Relaxed surfaces of Sc5YZrC4Sb2HF (R3m)

Miller indices refer to the conventional cell with roughly a = 3.4 Å, c = 68.7 Å. A slab's termination, or an adsorbate's site, needn't be the most stable one. Unless it was free, the lattice is the bulk crystal's, which may come from another functional.

A (0001) slab (4 C, 1 F, 1 H, 2 Sb, 5 Sc, 1 Y and 1 Zr atoms), relaxed in r2SCAN with the first 7 atoms held:
15
Lattice="3.4183 0 0 -1.7092 2.9604 0 0 0 37.0046" pbc="T T F"
C 1.709 0.987 12.53
Sc 0 1.974 13.655
Sb 0 0 16.059
Y 0 1.974 18.608
C 1.709 0.987 20.009
Sc 0 0 21.174
Sb 0 1.974 23.56
H 0 0 7.57
Sc 1.709 0.987 8.545
C 0 1.974 9.778
Zr 0 0 11.11
Sc 0 0 25.913
C 1.709 0.987 27.096
Sc 0 1.974 28.355
F 0 0 29.428

A (01-15) slab (16 C, 4 F, 4 H, 8 Sb, 20 Sc, 4 Y and 4 Zr atoms), relaxed in r2SCAN with the first 28 atoms held:
60
Lattice="3.4183 0 0 1.7092 23.6151 0 0 0 29.4121" pbc="T T F"
Y 3.418 10.66 12.043
Zr 3.418 2.918 12.407
Sc 1.709 18.016 12.605
C 1.709 1.404 13.092
Sb 3.418 15.502 13.077
C 1.709 11.824 13.3
F 1.709 21.376 13.323
Sb 3.418 7.755 13.44
Sc 0 0 13.801
Sc 1.709 5.198 13.903
Sc 3.418 20.201 14.081
Sc 3.418 12.757 14.509
C 3.418 3.891 14.633
H 3.418 22.528 14.578
C 1.709 18.753 14.781
Y 1.709 10.042 14.938
Zr 1.709 2.299 15.302
Sc 3.418 17.398 15.5
C 3.418 0.786 15.987
Sb 1.709 14.884 15.972
C 3.418 11.205 16.195
F 3.418 20.757 16.218
Sb 1.709 7.137 16.335
Sc 3.418 22.996 16.696
Sc 3.418 4.58 16.798
Sc 1.709 19.582 16.976
Sc 1.709 12.139 17.404
H 1.709 21.91 17.473
Sb 3.418 8.93 7.579
Sc 1.709 6.387 8.266
C 3.418 5.145 8.955
Y 1.709 11.325 9.016
Zr 1.709 3.536 9.694
C 3.418 2.075 10.303
C 3.418 12.298 10.337
F 3.418 21.931 10.334
Sb 1.709 8.427 10.466
Sc 1.709 0.595 10.957
Sc 3.418 5.854 11.058
Sc 1.709 20.827 11.317
Sc 1.709 13.339 11.548
C 1.709 4.505 11.728
H 1.709 23.124 11.698
C 3.418 19.444 11.986
C 1.709 3.186 17.404
C 3.418 18.166 17.662
Zr 3.418 1.69 18.043
Y 3.418 9.444 18.037
Sc 1.709 16.793 18.347
C 1.709 0.136 18.761
Sb 3.418 14.302 18.829
F 1.709 20.185 19.093
C 1.709 10.753 19.16
Sc 1.709 22.428 19.436
Sc 3.418 18.973 19.828
Sc 3.418 11.717 20.268
C 1.709 17.497 20.451
H 3.418 21.375 20.484
Sc 3.418 16.205 21.143
Sb 1.709 13.74 21.852

A (01-18) slab (16 C, 4 F, 4 H, 8 Sb, 20 Sc, 4 Y and 4 Zr atoms), relaxed in r2SCAN with the first 25 atoms held:
60
Lattice="3.4183 0 0 0 24.4059 0 0 0 28.1064" pbc="T T F"
C 0 6.054 11.838
Sc 0 12.286 11.882
Sb 1.709 9.734 12.053
C 1.709 22.426 12.22
Zr 0 20.766 12.695
F 0 15.536 12.993
Sc 1.709 6.838 13.149
C 1.709 19.182 13.197
Y 0 4.091 13.252
Sc 1.709 14.28 13.607
Sc 0 17.703 13.734
C 0 12.76 14.13
Sb 0 1.04 14.295
H 1.709 16.532 14.377
Sc 1.709 22.853 14.452
C 1.709 5.097 14.639
Sc 1.709 11.328 14.684
Sb 0 8.776 14.854
C 0 21.468 15.021
Zr 1.709 19.808 15.497
F 1.709 14.579 15.795
Sc 0 5.88 15.95
C 0 18.224 15.998
Y 1.709 3.133 16.054
Sc 0 13.322 16.408
Y 0 6.23 7.581
Sb 0 3.188 7.993
Sc 1.709 0.414 9.002
C 1.709 6.938 8.954
C 0 23.49 9.53
F 1.709 16.442 10.091
Zr 1.709 21.755 10.075
Sc 0 7.759 10.345
Y 1.709 4.973 10.356
C 0 20.22 10.495
Sc 0 15.23 10.933
Sc 1.709 18.657 10.972
C 1.709 13.777 11.436
Sb 1.709 2.037 11.469
H 0 17.483 11.578
Sc 0 23.87 11.713
Sc 1.709 16.726 16.473
C 1.709 11.832 16.921
Sb 1.709 0.097 17.127
H 0 15.578 17.144
Sc 0 21.879 17.243
C 0 4.297 17.437
Sc 0 10.388 17.439
Sb 1.709 7.833 17.667
C 1.709 20.41 17.68
Zr 0 18.855 18.137
F 0 13.67 18.564
C 1.709 17.221 18.638
Sc 1.709 4.998 18.658
Sc 1.709 12.388 19.166
Sc 0 15.841 19.155
C 0 10.849 19.615
Sc 1.709 9.493 20.148
H 1.709 14.652 20.086
Sb 0 6.93 20.457

A (0 1 -1 11) slab (16 C, 4 F, 4 H, 8 Sb, 20 Sc, 4 Y and 4 Zr atoms), relaxed in r2SCAN with the first 25 atoms held:
60
Lattice="3.4183 0 0 1.7092 25.5177 0 0 0 26.215" pbc="T T F"
Sb 3.418 22.506 11.031
F 1.709 11.539 11.328
C 3.418 18.472 11.316
Zr 1.709 16.77 11.606
C 3.418 0.982 11.818
Sc 3.418 10.223 11.8
C 3.418 15.14 11.93
C 1.709 8.655 12.153
Sc 1.709 13.612 12.302
Sb 1.709 4.616 12.435
Sc 3.418 7.171 12.546
H 3.418 12.377 12.812
Y 1.709 24.393 13.008
Sc 1.709 1.617 13.207
Sc 3.418 18.652 13.581
Sb 1.709 21.247 13.71
F 3.418 10.28 14.007
C 1.709 17.213 13.995
Zr 3.418 15.511 14.285
Sc 1.709 8.964 14.479
C 3.418 25.241 14.497
C 1.709 13.881 14.61
C 3.418 7.396 14.832
Sc 3.418 12.352 14.981
Sb 3.418 3.357 15.114
Y 3.418 1.56 7.56
Sb 1.709 24.009 7.706
Sc 3.418 21.191 8.374
F 3.418 12.813 8.539
C 1.709 19.812 8.756
C 1.709 2.082 8.991
Zr 3.418 18.034 9.107
Sc 1.709 11.493 9.249
C 1.709 16.469 9.361
Sb 3.418 5.888 9.648
C 3.418 10.007 9.58
Sc 3.418 14.86 9.659
Sc 1.709 8.473 9.859
H 1.709 13.635 10.147
Y 1.709 0.07 10.242
Sc 3.418 2.899 10.389
Sc 1.709 19.954 10.967
Sc 1.709 5.897 15.183
H 1.709 11.116 15.496
Sc 3.418 0.453 15.908
Y 3.418 23.096 15.968
Sc 1.709 17.379 16.251
C 3.418 15.878 16.526
Sb 3.418 19.973 16.459
F 1.709 9.043 16.692
Zr 1.709 14.286 16.82
Sc 3.418 7.67 17.115
C 3.418 12.615 17.16
C 1.709 24.208 17.33
C 1.709 6.09 17.391
Sc 1.709 11.165 17.524
Sc 3.418 4.667 17.778
Sb 1.709 2.127 18.32
H 3.418 9.946 18.313
Sc 3.418 24.853 18.499

A (01-12) slab (16 C, 4 F, 4 H, 8 Sb, 20 Sc, 4 Y and 4 Zr atoms), relaxed in r2SCAN with the first 35 atoms held:
60
Lattice="3.4183 0 0 0 23.1781 0 0 0 30.8913" pbc="T T F"
H 1.709 0.027 12.055
C 0 12.425 12.124
Zr 1.709 3.477 12.349
C 0 19.485 12.727
Sb 1.709 8.406 12.771
C 0 2.061 13.219
Sc 1.709 13.502 13.206
Sc 0 5.927 13.549
Sc 1.709 18.23 13.61
F 1.709 21.653 13.903
Y 0 10.861 13.971
Sc 1.709 0.756 14.098
C 1.709 4.721 14.437
Sb 0 15.795 14.393
Sc 0 20.582 14.802
H 0 22.953 15.004
C 1.709 12.173 15.073
Zr 0 3.225 15.299
Sb 0 8.153 15.72
C 1.709 19.233 15.677
C 1.709 1.809 16.168
Sc 0 13.25 16.156
Sc 1.709 5.674 16.499
Sc 0 17.978 16.56
Y 1.709 10.609 16.921
F 0 21.401 16.852
Sc 0 0.504 17.047
Sb 1.709 15.543 17.342
C 0 4.469 17.386
Sc 1.709 20.33 17.751
C 0 11.921 18.023
H 1.709 22.701 17.954
Zr 1.709 2.973 18.249
C 0 18.981 18.626
Sb 1.709 7.901 18.67
Sc 0 6.334 7.89
C 1.709 5.246 8.628
Sb 0 8.837 9.294
Zr 0 3.74 9.615
C 1.709 2.378 10.366
Sc 1.709 6.286 10.642
Y 1.709 11.214 10.914
F 0 21.823 10.869
Sc 0 0.985 11.211
C 0 4.986 11.467
Sc 1.709 20.816 11.954
C 0 1.509 19.044
Sc 1.709 13.008 19.093
Sc 1.709 17.717 19.468
F 1.709 21.179 19.779
Sc 1.709 0.241 19.856
Y 0 10.396 20.049
Sb 0 15.319 20.262
Sc 0 20.055 20.667
C 1.709 11.856 21.009
H 0 22.525 21.01
C 1.709 18.682 21.47
Sc 0 12.927 21.992
Sc 0 17.488 22.32
Sb 1.709 15.133 23.329

A (10-11) slab (16 C, 4 F, 4 H, 8 Sb, 20 Sc, 4 Y and 4 Zr atoms), relaxed in r2SCAN with the first 39 atoms held:
60
Lattice="3.4183 0 0 -1.7092 23.115 0 0 0 31.5365" pbc="T T F"
F 1.709 22.596 11.909
Sc 1.709 14.423 12.258
Sb 1.709 9.313 12.477
Zr 1.709 4.371 12.688
H 1.709 0.912 12.836
Sc 0 21.649 12.937
Sb 0 16.849 13.143
Y 0 11.902 13.354
Sc 0 6.954 13.565
C 0 3.078 13.731
C 1.709 20.423 13.977
C 1.709 13.343 14.28
C 1.709 5.871 14.599
Sc 1.709 1.895 14.769
F 0 22.723 14.867
Sc 0 19.291 15.014
Sc 0 14.55 15.216
Sb 0 9.44 15.434
Zr 0 4.497 15.646
H 0 1.038 15.793
Sc 1.709 21.775 15.895
Sb 1.709 16.975 16.1
Y 1.709 12.028 16.312
Sc 1.709 7.08 16.523
C 1.709 3.204 16.689
C 0 20.549 16.935
C 0 13.47 17.238
C 0 5.997 17.557
Sc 0 2.022 17.727
F 1.709 22.849 17.825
Sc 1.709 19.417 17.971
Sc 1.709 14.676 18.174
Sb 1.709 9.566 18.392
Zr 1.709 4.624 18.603
H 1.709 1.164 18.751
Sc 0 21.902 18.853
Sb 0 17.102 19.058
Y 0 12.155 19.269
C 0 3.33 19.646
Sc 0 6.578 7.87
C 1.709 5.614 8.763
Sb 0 9.235 8.904
Zr 0 4.268 9.943
Y 1.709 11.763 10.276
Sc 1.709 6.933 10.621
C 1.709 3.025 10.868
C 0 13.036 11.307
C 0 5.751 11.616
Sc 0 1.765 11.895
C 1.709 20.678 19.892
C 1.709 13.746 20.172
Sc 1.709 2.152 20.57
F 0 23.008 20.756
Sc 0 19.437 20.902
Sc 0 14.896 21.037
Sc 1.709 22.012 21.708
H 0 1.382 21.808
Sb 1.709 17.16 22.572
C 0 20.768 22.763
Sc 1.709 19.765 23.651
